Relaxed structures from a DFT study of cyclo[C(CH2CH3)CH2CH2CH2CH2] adsorbed on Si-terminated NiSi2(111)

They can include metastable forms and reference structures, such as a clean host or a free molecule. Learned potentials proposed many of the starting structures, and made any amorphous part.

A slab (C7H13Ni36Si72), relaxed in rev-vdW-DF2 with the first 54 atoms held:
128
Lattice="11.5344 0 0 -5.7672 9.9891 0 0 0 30" pbc="T T F"
Si 0 2.22 6
Si 3.845 2.22 6
Si 7.69 2.22 6
Si -1.922 5.55 6
Si 1.922 5.55 6
Si 5.767 5.55 6
Si -3.845 8.879 6
Si 0 8.879 6
Si 3.845 8.879 6
Ni 1.922 1.11 6.785
Ni 5.767 1.11 6.785
Ni 9.612 1.11 6.785
Ni 0 4.44 6.785
Ni 3.845 4.44 6.785
Ni 7.69 4.44 6.785
Ni -1.922 7.769 6.785
Ni 1.922 7.769 6.785
Ni 5.767 7.769 6.785
Si 0 0 7.57
Si 3.845 0 7.57
Si 7.69 0 7.57
Si -1.922 3.33 7.57
Si 1.922 3.33 7.57
Si 5.767 3.33 7.57
Si -3.845 6.659 7.57
Si 0 6.659 7.57
Si 3.845 6.659 7.57
Si 1.922 1.11 9.139
Si 5.767 1.11 9.139
Si 9.612 1.11 9.139
Si 0 4.44 9.139
Si 3.845 4.44 9.139
Si 7.69 4.44 9.139
Si -1.922 7.769 9.139
Si 1.922 7.769 9.139
Si 5.767 7.769 9.139
Ni 0 0 9.924
Ni 3.845 0 9.924
Ni 7.69 0 9.924
Ni -1.922 3.33 9.924
Ni 1.922 3.33 9.924
Ni 5.767 3.33 9.924
Ni -3.845 6.659 9.924
Ni 0 6.659 9.924
Ni 3.845 6.659 9.924
Si 0 2.22 10.709
Si 3.845 2.22 10.709
Si 7.69 2.22 10.709
Si -1.922 5.55 10.709
Si 1.922 5.55 10.709
Si 5.767 5.55 10.709
Si -3.845 8.879 10.709
Si 0 8.879 10.709
Si 3.845 8.879 10.709
Si -1.889 3.314 12.273
Si 1.956 3.311 12.276
Si 5.801 3.314 12.273
Si -3.812 6.64 12.279
Si 0.03 6.639 12.273
Si 3.88 6.639 12.273
Si -5.731 9.968 12.274
Si -1.892 9.967 12.274
Si 1.955 9.97 12.266
Ni 0.033 2.198 13.056
Ni 3.883 2.197 13.056
Ni 7.725 2.196 13.057
Ni -1.888 5.53 13.069
Ni 1.958 5.533 13.057
Ni 5.804 5.53 13.068
Ni -3.809 8.856 13.072
Ni 0.039 8.86 13.057
Ni 3.877 8.86 13.057
Si 1.96 1.088 13.85
Si 5.805 1.088 13.848
Si 9.649 1.087 13.848
Si 0.038 4.418 13.848
Si 3.882 4.417 13.849
Si 7.727 4.418 13.846
Si -1.883 7.747 13.849
Si 5.804 7.747 13.848
Si 1.96 7.748 13.851
Si 0.052 2.187 15.435
Si 3.902 2.184 15.436
Si 7.745 2.194 15.432
Si 1.98 5.522 15.437
Si 0.052 8.845 15.433
Si 3.902 8.844 15.434
Si -1.872 5.52 15.474
Si 5.827 5.522 15.475
Si -3.788 8.837 15.482
Ni 0.064 4.403 16.149
Ni 7.745 4.404 16.136
Ni -1.86 7.737 16.139
Ni 5.815 7.74 16.137
Ni 1.978 1.085 16.152
Ni 5.826 1.075 16.155
Ni 9.663 1.077 16.156
Ni 3.892 4.403 16.151
Ni 1.979 7.74 16.16
Si -1.874 3.301 16.882
Si 1.977 3.297 16.869
Si 5.825 3.299 16.872
Si 0.052 6.631 16.879
Si 3.907 6.632 16.893
Si -1.865 9.949 16.886
Si -5.716 9.956 16.875
Si 1.977 9.958 16.859
Si -3.792 6.623 17.014
H -1.943 5.432 18.685
H 5.938 5.334 18.753
H -3.315 8.757 18.914
C -3.78 6.631 18.97
H 6.51 8.386 19.172
H 7.589 3.711 19.407
C 6.655 5.67 19.524
C -2.434 6.034 19.474
C -4.003 8.078 19.455
H -1.717 6.82 19.754
C 7.396 4.488 20.167
H 6.052 6.205 20.276
C -2.806 5.089 20.627
H -2.031 4.329 20.808
H 6.821 4.019 20.979
C -3.815 8.316 20.956
H -4.028 9.368 21.193
H -2.784 8.108 21.279
H -2.944 5.656 21.561
H 7.043 7.696 21.562

A slab (C7H13Ni36Si72), relaxed in rev-vdW-DF2 with the first 54 atoms held:
128
Lattice="11.5344 0 0 -5.7672 9.9891 0 0 0 30" pbc="T T F"
Si 0 2.22 6
Si 3.845 2.22 6
Si 7.69 2.22 6
Si -1.922 5.55 6
Si 1.922 5.55 6
Si 5.767 5.55 6
Si -3.845 8.879 6
Si 0 8.879 6
Si 3.845 8.879 6
Ni 1.922 1.11 6.785
Ni 5.767 1.11 6.785
Ni 9.612 1.11 6.785
Ni 0 4.44 6.785
Ni 3.845 4.44 6.785
Ni 7.69 4.44 6.785
Ni -1.922 7.769 6.785
Ni 1.922 7.769 6.785
Ni 5.767 7.769 6.785
Si 0 0 7.57
Si 3.845 0 7.57
Si 7.69 0 7.57
Si -1.922 3.33 7.57
Si 1.922 3.33 7.57
Si 5.767 3.33 7.57
Si -3.845 6.659 7.57
Si 0 6.659 7.57
Si 3.845 6.659 7.57
Si 1.922 1.11 9.139
Si 5.767 1.11 9.139
Si 9.612 1.11 9.139
Si 0 4.44 9.139
Si 3.845 4.44 9.139
Si 7.69 4.44 9.139
Si -1.922 7.769 9.139
Si 1.922 7.769 9.139
Si 5.767 7.769 9.139
Ni 0 0 9.924
Ni 3.845 0 9.924
Ni 7.69 0 9.924
Ni -1.922 3.33 9.924
Ni 1.922 3.33 9.924
Ni 5.767 3.33 9.924
Ni -3.845 6.659 9.924
Ni 0 6.659 9.924
Ni 3.845 6.659 9.924
Si 0 2.22 10.709
Si 3.845 2.22 10.709
Si 7.69 2.22 10.709
Si -1.922 5.55 10.709
Si 1.922 5.55 10.709
Si 5.767 5.55 10.709
Si -3.845 8.879 10.709
Si 0 8.879 10.709
Si 3.845 8.879 10.709
Si -1.892 3.307 12.273
Si 1.955 3.31 12.267
Si 5.803 3.308 12.274
Si -3.811 6.64 12.275
Si 0.034 6.644 12.273
Si 3.877 6.644 12.273
Si -5.737 9.969 12.274
Si -1.886 9.968 12.273
Si 1.956 9.97 12.279
Ni 0.037 2.199 13.06
Ni 3.877 2.2 13.057
Ni 7.726 2.196 13.07
Ni -1.883 5.527 13.056
Ni 1.957 5.526 13.058
Ni 5.8 5.527 13.055
Ni -3.809 8.862 13.057
Ni 0.037 8.859 13.069
Ni 3.879 8.86 13.07
Si 5.805 1.088 13.849
Si 0.038 4.416 13.85
Si 3.882 4.417 13.847
Si 7.729 4.417 13.847
Si -1.885 7.746 13.848
Si 1.96 7.748 13.849
Si 5.805 7.748 13.847
Si 1.96 1.088 13.851
Si 9.649 1.086 13.854
Si 0.048 2.184 15.436
Si 3.901 2.184 15.434
Si -1.863 5.513 15.436
Si 1.978 5.523 15.433
Si 5.821 5.518 15.431
Si -3.785 8.851 15.436
Si 7.747 2.178 15.479
Si 0.061 8.853 15.477
Si 3.891 8.852 15.477
Ni 5.816 1.084 16.14
Ni 9.667 1.077 16.148
Ni 1.976 7.736 16.139
Ni 5.831 7.733 16.147
Ni 1.978 1.08 16.16
Ni 0.059 4.402 16.158
Ni 3.897 4.407 16.154
Ni 7.748 4.417 16.15
Ni -1.873 7.732 16.15
Si -1.868 3.288 16.891
Si 1.979 3.298 16.861
Si 5.824 3.301 16.86
Si -3.79 6.628 16.868
Si 0.059 6.626 16.872
Si 3.894 6.63 16.88
Si -5.715 9.96 16.874
Si -1.861 9.957 16.891
Si 1.961 9.959 17.037
H 3.858 8.767 18.651
H 7.951 2.118 18.846
H 0.307 8.475 18.804
C 2.003 9.933 18.996
H 5.391 1.497 19.235
C 3.4 9.401 19.434
H 2.102 7.004 19.47
H 9.871 0.234 19.629
C 7.56 1.377 19.57
C 0.996 8.88 19.567
C 6.143 1.779 19.986
H 6.085 2.87 20.119
C 1.843 7.776 20.217
H 0.354 9.353 20.323
H 8.219 1.482 20.452
C 3.116 8.509 20.647
H 5.85 1.32 20.942
H 3.954 7.836 20.882
H 1.317 7.274 21.043
H 2.919 9.126 21.541

A slab (C7H13Ni36Si72), relaxed in rev-vdW-DF2 with the first 54 atoms held:
128
Lattice="11.5344 0 0 -5.7672 9.9891 0 0 0 30" pbc="T T F"
Si 0 2.22 6
Si 3.845 2.22 6
Si 7.69 2.22 6
Si -1.922 5.55 6
Si 1.922 5.55 6
Si 5.767 5.55 6
Si -3.845 8.879 6
Si 0 8.879 6
Si 3.845 8.879 6
Ni 1.922 1.11 6.785
Ni 5.767 1.11 6.785
Ni 9.612 1.11 6.785
Ni 0 4.44 6.785
Ni 3.845 4.44 6.785
Ni 7.69 4.44 6.785
Ni -1.922 7.769 6.785
Ni 1.922 7.769 6.785
Ni 5.767 7.769 6.785
Si 0 0 7.57
Si 3.845 0 7.57
Si 7.69 0 7.57
Si -1.922 3.33 7.57
Si 1.922 3.33 7.57
Si 5.767 3.33 7.57
Si -3.845 6.659 7.57
Si 0 6.659 7.57
Si 3.845 6.659 7.57
Si 1.922 1.11 9.139
Si 5.767 1.11 9.139
Si 9.612 1.11 9.139
Si 0 4.44 9.139
Si 3.845 4.44 9.139
Si 7.69 4.44 9.139
Si -1.922 7.769 9.139
Si 1.922 7.769 9.139
Si 5.767 7.769 9.139
Ni 0 0 9.924
Ni 3.845 0 9.924
Ni 7.69 0 9.924
Ni -1.922 3.33 9.924
Ni 1.922 3.33 9.924
Ni 5.767 3.33 9.924
Ni -3.845 6.659 9.924
Ni 0 6.659 9.924
Ni 3.845 6.659 9.924
Si 0 2.22 10.709
Si 3.845 2.22 10.709
Si 7.69 2.22 10.709
Si -1.922 5.55 10.709
Si 1.922 5.55 10.709
Si 5.767 5.55 10.709
Si -3.845 8.879 10.709
Si 0 8.879 10.709
Si 3.845 8.879 10.709
Si -1.889 3.31 12.279
Si 1.952 3.309 12.273
Si 5.804 3.309 12.274
Si -3.808 6.638 12.273
Si 0.03 6.638 12.273
Si 3.878 6.641 12.266
Si -5.734 9.973 12.274
Si -1.889 9.969 12.275
Si 1.957 9.974 12.274
Ni 0.034 2.2 13.069
Ni 3.88 2.203 13.056
Ni 7.728 2.2 13.069
Ni -1.886 5.527 13.07
Ni 1.961 5.531 13.058
Ni 5.8 5.531 13.056
Ni -3.811 8.856 13.058
Ni 0.039 8.856 13.056
Ni 3.881 8.857 13.059
Si 1.959 1.088 13.848
Si 5.805 1.087 13.847
Si 0.038 4.417 13.848
Si 3.883 4.419 13.847
Si 7.727 4.418 13.847
Si 1.962 7.748 13.849
Si 5.805 7.748 13.849
Si 9.651 1.089 13.853
Si -1.883 7.747 13.85
Si 3.898 2.191 15.433
Si 1.974 5.515 15.433
Si 5.825 5.519 15.433
Si -3.79 8.842 15.437
Si 0.061 8.847 15.436
Si 3.9 8.856 15.435
Si 0.048 2.195 15.478
Si 7.754 2.191 15.479
Si -1.87 5.509 15.479
Ni 1.986 1.073 16.149
Ni 9.668 1.078 16.145
Ni 0.058 4.411 16.138
Ni 7.735 4.41 16.136
Ni 5.816 1.07 16.15
Ni 3.898 4.411 16.155
Ni -1.864 7.744 16.155
Ni 1.985 7.738 16.157
Ni 5.821 7.737 16.158
Si 1.97 3.303 16.887
Si 5.82 3.295 16.862
Si -3.787 6.622 16.888
Si 0.06 6.628 16.87
Si 3.901 6.627 16.86
Si -5.715 9.958 16.871
Si -1.867 9.958 16.868
Si 1.987 9.964 16.892
Si -1.876 3.312 17.033
H 7.83 2.138 18.84
H 0.155 2.385 18.792
C -1.841 3.275 18.987
H -0.48 4.967 19.03
H 7.166 4.635 19.197
H 10.474 1.257 19.422
C -0.727 2.305 19.453
C 8.326 2.81 19.567
C -1.352 4.603 19.601
H -2.107 5.402 19.584
C 7.346 3.902 19.996
H 6.375 3.456 20.259
H 8.529 2.165 20.441
C -0.337 2.776 20.879
H 7.707 4.451 20.879
H 0.755 2.744 21.005
C -0.89 4.217 21.018
H -0.141 4.923 21.406
H -0.764 2.114 21.646
H -1.74 4.236 21.716

A slab (C7H13Ni36Si72), relaxed in rev-vdW-DF2 with the first 54 atoms held:
128
Lattice="11.5344 0 0 -5.7672 9.9891 0 0 0 30" pbc="T T F"
Si 0 2.22 6
Si 3.845 2.22 6
Si 7.69 2.22 6
Si -1.922 5.55 6
Si 1.922 5.55 6
Si 5.767 5.55 6
Si -3.845 8.879 6
Si 0 8.879 6
Si 3.845 8.879 6
Ni 1.922 1.11 6.785
Ni 5.767 1.11 6.785
Ni 9.612 1.11 6.785
Ni 0 4.44 6.785
Ni 3.845 4.44 6.785
Ni 7.69 4.44 6.785
Ni -1.922 7.769 6.785
Ni 1.922 7.769 6.785
Ni 5.767 7.769 6.785
Si 0 0 7.57
Si 3.845 0 7.57
Si 7.69 0 7.57
Si -1.922 3.33 7.57
Si 1.922 3.33 7.57
Si 5.767 3.33 7.57
Si -3.845 6.659 7.57
Si 0 6.659 7.57
Si 3.845 6.659 7.57
Si 1.922 1.11 9.139
Si 5.767 1.11 9.139
Si 9.612 1.11 9.139
Si 0 4.44 9.139
Si 3.845 4.44 9.139
Si 7.69 4.44 9.139
Si -1.922 7.769 9.139
Si 1.922 7.769 9.139
Si 5.767 7.769 9.139
Ni 0 0 9.924
Ni 3.845 0 9.924
Ni 7.69 0 9.924
Ni -1.922 3.33 9.924
Ni 1.922 3.33 9.924
Ni 5.767 3.33 9.924
Ni -3.845 6.659 9.924
Ni 0 6.659 9.924
Ni 3.845 6.659 9.924
Si 0 2.22 10.709
Si 3.845 2.22 10.709
Si 7.69 2.22 10.709
Si -1.922 5.55 10.709
Si 1.922 5.55 10.709
Si 5.767 5.55 10.709
Si -3.845 8.879 10.709
Si 0 8.879 10.709
Si 3.845 8.879 10.709
Si -1.886 3.309 12.274
Si 1.956 3.311 12.279
Si 5.797 3.309 12.273
Si -3.812 6.64 12.266
Si 0.036 6.639 12.274
Si 3.875 6.638 12.273
Si -5.733 9.974 12.274
Si -1.89 9.973 12.273
Si 1.956 9.97 12.276
Ni 0.038 2.201 13.072
Ni 3.879 2.2 13.068
Ni 7.725 2.203 13.057
Ni -1.889 5.531 13.057
Ni 1.958 5.527 13.069
Ni 5.805 5.531 13.057
Ni -3.809 8.855 13.057
Ni 0.032 8.857 13.057
Ni 3.883 8.857 13.056
Si 1.961 1.087 13.848
Si 5.805 1.088 13.848
Si 9.65 1.088 13.85
Si 0.038 4.419 13.849
Si 3.883 4.417 13.846
Si 7.728 4.419 13.848
Si 1.96 7.749 13.848
Si 5.805 7.748 13.849
Si -1.885 7.747 13.851
Si 7.747 2.192 15.436
Si -1.865 5.518 15.433
Si 5.817 5.516 15.432
Si 0.05 8.846 15.437
Si 3.902 8.846 15.435
Si -3.788 8.853 15.434
Si 0.063 2.194 15.482
Si 3.894 2.189 15.472
Si 1.978 5.511 15.477
Ni 1.98 1.072 16.138
Ni 5.831 1.073 16.149
Ni 0.049 4.415 16.138
Ni 3.904 4.409 16.135
Ni 9.661 1.075 16.153
Ni 7.745 4.413 16.156
Ni -1.871 7.738 16.16
Ni 1.977 7.747 16.151
Ni 5.825 7.735 16.156
Si -1.863 3.306 16.887
Si 5.82 3.301 16.871
Si -3.791 6.628 16.86
Si 0.052 6.625 16.881
Si 3.899 6.621 16.882
Si -5.709 9.958 16.875
Si -1.875 9.964 16.892
Si 1.977 9.958 16.87
Si 1.983 3.298 17.014
H 2.083 5.507 18.673
H 3.994 2.389 18.764
H -0.11 2.655 18.914
C 1.964 3.319 18.969
H 1.067 1.364 19.181
H 4.576 4.638 19.4
C 0.821 2.404 19.457
C 3.345 2.851 19.529
C 1.807 4.787 19.466
H 0.767 5.016 19.745
C 3.998 4.088 20.163
H 3.179 2.068 20.288
C 2.811 4.944 20.618
H 3.081 5.997 20.794
C 0.521 2.458 20.958
H 4.691 3.83 20.977
H -0.28 1.744 21.2
H 0.181 3.455 21.273
H 1.398 2.191 21.565
H 2.39 4.545 21.555
